Relaxed structures: Fm-3m ZrO2(111) on Pnnm FeSe2(010)

6 cells of ZrO2(111) on 4 of FeSe2(010), with [10-1] along [001]; the film is strained by +2.2% and −0.6% in the plane and −0.7% along its normal. The learned potential PET-MAD placed the film on the substrate, for up to three pairs of terminations. DFT then relaxed up to 6 Å on each side of the interface, with the rest of the substrate held and the rest of the film rigid, and the same atoms of each slab alone.

The interface (32 Fe, 84 O, 64 Se and 42 Zr atoms), relaxed in r2SCAN+rVV10:
222
Lattice="3.5716 0 0 0 19.0815 0 0 0 56" pbc="T T F"
Se 3.571 3.744 6.618
Se 3.571 8.515 6.618
Se 3.571 13.285 6.618
Se 3.571 18.055 6.618
Fe 1.784 2.478 7.518
Fe 1.784 7.248 7.518
Fe 1.784 12.019 7.518
Fe 1.784 16.789 7.518
Se 3.57 1.02 8.095
Se 3.57 5.79 8.095
Se 3.57 10.561 8.095
Se 3.57 15.331 8.095
Se 1.784 3.416 9.527
Se 1.784 8.186 9.527
Se 1.784 12.956 9.527
Se 1.784 17.727 9.527
Fe 3.57 4.764 10.28
Fe 3.57 9.534 10.28
Fe 3.57 14.305 10.28
Fe 3.57 19.075 10.28
Se 1.784 1.367 11.028
Se 1.784 6.137 11.028
Se 1.784 10.908 11.028
Se 1.784 15.678 11.028
Se 0 3.752 12.396
Se 0 8.523 12.396
Se 0 13.293 12.396
Se 0 18.063 12.396
Fe 1.786 2.385 13.147
Fe 1.786 7.156 13.147
Fe 1.786 11.926 13.147
Fe 1.786 16.696 13.147
Se 0 1.018 13.897
Se 0 5.788 13.897
Se 0 10.559 13.897
Se 0 15.329 13.897
Se 1.786 3.403 15.269
Se 1.786 8.174 15.269
Se 1.786 12.944 15.269
Se 1.786 17.715 15.269
Fe 0 0 16.019
Fe 0 4.77 16.019
Fe 0 9.541 16.019
Fe 0 14.311 16.019
Se 1.786 1.367 16.769
Se 1.786 6.137 16.769
Se 1.786 10.908 16.769
Se 1.786 15.678 16.769
Se 0 3.752 18.141
Se 0 8.523 18.141
Se 0 13.293 18.141
Se 0 18.063 18.141
Fe 1.786 2.385 18.892
Fe 1.786 7.156 18.892
Fe 1.786 11.926 18.892
Fe 1.786 16.696 18.892
Se 0 1.018 19.642
Se 0 5.788 19.642
Se 0 10.559 19.642
Se 0 15.329 19.642
Se 1.786 3.403 21.014
Se 1.786 8.174 21.014
Se 1.786 12.944 21.014
Se 1.786 17.715 21.014
Fe 0 0 21.764
Fe 0 4.77 21.764
Fe 0 9.541 21.764
Fe 0 14.311 21.764
Se 1.786 1.367 22.514
Se 1.786 6.137 22.514
Se 1.786 10.908 22.514
Se 1.786 15.678 22.514
Se 0.024 3.761 23.893
Se 3.566 8.514 23.876
Se 3.546 13.302 23.893
Se 0.004 18.054 23.877
Fe 1.786 7.142 24.627
Fe 1.783 16.683 24.628
Fe 1.816 2.39 24.66
Fe 1.754 11.931 24.66
Se 0.04 1.028 25.375
Se 0.022 5.788 25.378
Se 3.529 10.568 25.374
Se 3.547 15.329 25.38
Se 1.845 3.451 26.8
Se 1.731 8.162 26.754
Se 1.722 12.991 26.804
Se 1.836 17.704 26.754
Fe 0.09 0.019 27.386
Fe 3.475 9.559 27.386
Fe 0.065 4.804 27.488
Fe 3.503 14.346 27.492
Se 1.943 1.285 28.224
Se 1.621 10.825 28.222
Se 1.927 6.239 28.281
Se 1.637 15.782 28.282
O 3.528 4.154 29.289
O 0.046 13.699 29.3
O 0.811 8.381 30.309
O 2.724 17.918 30.312
O 0.788 1.726 30.828
O 2.748 11.269 30.827
Zr 0.745 3.873 30.977
Zr 2.791 13.415 30.973
Zr 2.598 0.739 31.087
Zr 2.62 7.279 31.067
Zr 0.937 10.282 31.088
Zr 0.913 16.818 31.068
O 0.837 6.011 31.417
O 2.695 15.55 31.419
O 2.589 3.332 31.831
O 0.945 12.87 31.832
O 2.624 9.089 31.994
O 0.91 18.628 31.995
O 2.637 6.887 33.136
O 0.895 16.427 33.136
O 2.657 1.01 33.204
O 0.876 10.548 33.204
O 0.837 4.074 33.418
O 2.695 13.615 33.417
Zr 2.626 3.076 33.995
Zr 0.853 6.11 34.018
Zr 2.658 9.479 34.039
Zr 0.906 12.617 33.994
Zr 2.679 15.649 34.018
Zr 0.874 19.021 34.039
O 0.866 8.32 34.624
O 2.666 17.861 34.623
O 0.866 1.898 34.755
O 2.637 5.108 34.826
O 2.666 11.439 34.754
O 0.895 14.648 34.826
O 2.659 3.026 36.202
O 0.873 6.206 36.202
O 2.659 9.386 36.202
O 0.873 12.567 36.202
O 2.659 15.747 36.202
O 0.873 18.927 36.202
Zr 0.873 1.96 36.927
Zr 2.659 5.14 36.927
Zr 0.873 8.32 36.927
Zr 2.659 11.5 36.927
Zr 0.873 14.681 36.927
Zr 2.659 17.861 36.927
O 2.659 0.895 37.65
O 0.873 4.075 37.65
O 2.659 7.256 37.65
O 0.873 10.436 37.65
O 2.659 13.616 37.65
O 0.873 16.796 37.65
O 0.873 1.966 39.117
O 2.659 5.146 39.117
O 0.873 8.326 39.117
O 2.659 11.507 39.117
O 0.873 14.687 39.117
O 2.659 17.867 39.117
Zr 2.659 0.899 39.841
Zr 0.873 4.08 39.841
Zr 2.659 7.26 39.841
Zr 0.873 10.44 39.841
Zr 2.659 13.62 39.841
Zr 0.873 16.801 39.841
O 2.659 3.015 40.565
O 0.873 6.195 40.565
O 2.659 9.376 40.565
O 0.873 12.556 40.565
O 2.659 15.736 40.565
O 0.873 18.916 40.565
O 2.659 0.906 42.031
O 0.873 4.086 42.031
O 2.659 7.266 42.031
O 0.873 10.447 42.031
O 2.659 13.627 42.031
O 0.873 16.807 42.031
Zr 2.659 3.02 42.755
Zr 0.873 6.2 42.755
Zr 2.659 9.38 42.755
Zr 0.873 12.56 42.755
Zr 2.659 15.741 42.755
Zr 0.873 18.921 42.755
O 0.873 1.955 43.479
O 2.659 5.135 43.479
O 0.873 8.316 43.479
O 2.659 11.496 43.479
O 0.873 14.676 43.479
O 2.659 17.856 43.479
O 2.659 3.05 44.946
O 0.874 6.231 44.946
O 2.659 9.411 44.946
O 0.874 12.591 44.946
O 2.659 15.771 44.946
O 0.874 18.952 44.946
Zr 0.877 1.997 45.666
Zr 2.663 5.178 45.666
Zr 0.877 8.358 45.666
Zr 2.663 11.538 45.666
Zr 0.877 14.718 45.666
Zr 2.663 17.899 45.666
O 2.66 0.929 46.399
O 0.875 4.109 46.399
O 2.66 7.29 46.399
O 0.875 10.47 46.399
O 2.66 13.65 46.399
O 0.875 16.831 46.399
O 0.875 2.042 47.807
O 2.661 5.223 47.807
O 0.875 8.403 47.807
O 2.661 11.583 47.807
O 0.875 14.763 47.807
O 2.661 17.944 47.807
Zr 2.658 0.882 48.536
Zr 0.873 4.062 48.536
Zr 2.658 7.242 48.536
Zr 0.873 10.422 48.536
Zr 2.658 13.603 48.536
Zr 0.873 16.783 48.536
O 2.663 3.145 49.327
O 0.877 6.325 49.327
O 2.663 9.505 49.327
O 0.877 12.685 49.327
O 2.663 15.866 49.327
O 0.877 19.046 49.327

The strained slab of Fm-3m ZrO2(111) alone (84 O and 42 Zr atoms), relaxed in r2SCAN+rVV10:
126
Lattice="3.5716 0 0 0 19.0815 0 0 0 33.6" pbc="T T F"
O 0.867 2.063 7.289
O 0.862 8.422 7.289
O 0.861 14.783 7.289
O 2.649 4.963 7.403
O 2.647 11.322 7.402
O 2.646 17.683 7.403
Zr 0.864 4.032 8.07
Zr 0.862 10.392 8.07
Zr 0.861 16.753 8.07
Zr 2.642 0.966 8.188
Zr 2.648 7.326 8.188
Zr 2.646 13.687 8.188
O 0.863 6.317 8.78
O 0.861 12.678 8.78
O 0.859 19.039 8.78
O 2.649 2.883 8.949
O 2.647 9.243 8.949
O 2.646 15.604 8.949
O 0.862 4.186 10.198
O 0.861 10.547 10.198
O 0.86 16.908 10.198
O 2.645 0.812 10.338
O 2.648 7.172 10.338
O 2.647 13.533 10.338
Zr 2.647 3.065 11.038
Zr 0.862 6.187 10.978
Zr 2.648 9.425 11.038
Zr 0.861 12.548 10.978
Zr 2.647 15.786 11.038
Zr 0.86 18.909 10.978
O 0.86 2.034 11.692
O 0.861 8.395 11.692
O 0.861 14.755 11.692
O 2.647 5.087 11.767
O 2.647 11.448 11.767
O 2.646 17.808 11.767
O 2.646 3.059 13.205
O 0.86 6.239 13.205
O 2.646 9.42 13.205
O 0.86 12.6 13.205
O 2.646 15.78 13.205
O 0.86 18.96 13.205
Zr 0.861 1.993 13.929
Zr 2.647 5.173 13.929
Zr 0.861 8.353 13.929
Zr 2.647 11.534 13.929
Zr 0.861 14.714 13.929
Zr 2.647 17.894 13.929
O 2.647 0.928 14.653
O 0.861 4.109 14.653
O 2.647 7.289 14.653
O 0.861 10.469 14.653
O 2.647 13.649 14.653
O 0.861 16.83 14.653
O 0.86 1.999 16.119
O 2.646 5.179 16.119
O 0.86 8.36 16.119
O 2.646 11.54 16.119
O 0.86 14.72 16.119
O 2.646 17.9 16.119
Zr 2.647 0.933 16.844
Zr 0.861 4.113 16.844
Zr 2.647 7.293 16.844
Zr 0.861 10.474 16.844
Zr 2.647 13.654 16.844
Zr 0.861 16.834 16.844
O 2.647 3.048 17.568
O 0.861 6.229 17.568
O 2.647 9.409 17.568
O 0.861 12.589 17.568
O 2.647 15.769 17.568
O 0.861 18.95 17.568
O 2.646 0.939 19.034
O 0.86 4.119 19.034
O 2.646 7.299 19.034
O 0.86 10.48 19.034
O 2.646 13.66 19.034
O 0.86 16.84 19.034
Zr 2.647 3.053 19.758
Zr 0.861 6.233 19.758
Zr 2.647 9.414 19.758
Zr 0.861 12.594 19.758
Zr 2.647 15.774 19.758
Zr 0.861 18.954 19.758
O 0.861 1.988 20.482
O 2.647 5.169 20.482
O 0.861 8.349 20.482
O 2.647 11.529 20.482
O 0.861 14.71 20.482
O 2.647 17.89 20.482
O 2.647 3.084 21.949
O 0.861 6.264 21.949
O 2.647 9.444 21.949
O 0.861 12.624 21.949
O 2.647 15.805 21.949
O 0.861 18.985 21.949
Zr 0.865 2.031 22.668
Zr 2.651 5.211 22.668
Zr 0.865 8.391 22.668
Zr 2.651 11.572 22.668
Zr 0.865 14.752 22.668
Zr 2.651 17.932 22.668
O 2.648 0.963 23.402
O 0.862 4.143 23.402
O 2.648 7.323 23.402
O 0.862 10.503 23.402
O 2.648 13.684 23.402
O 0.862 16.864 23.402
O 0.863 2.076 24.81
O 2.649 5.256 24.81
O 0.863 8.436 24.81
O 2.649 11.616 24.81
O 0.863 14.797 24.81
O 2.649 17.977 24.81
Zr 2.646 0.915 25.539
Zr 0.86 4.095 25.539
Zr 2.646 7.276 25.539
Zr 0.86 10.456 25.539
Zr 2.646 13.636 25.539
Zr 0.86 16.816 25.539
O 2.651 3.178 26.329
O 0.865 6.358 26.329
O 2.651 9.539 26.329
O 0.865 12.719 26.329
O 2.651 15.899 26.329
O 0.865 19.079 26.329
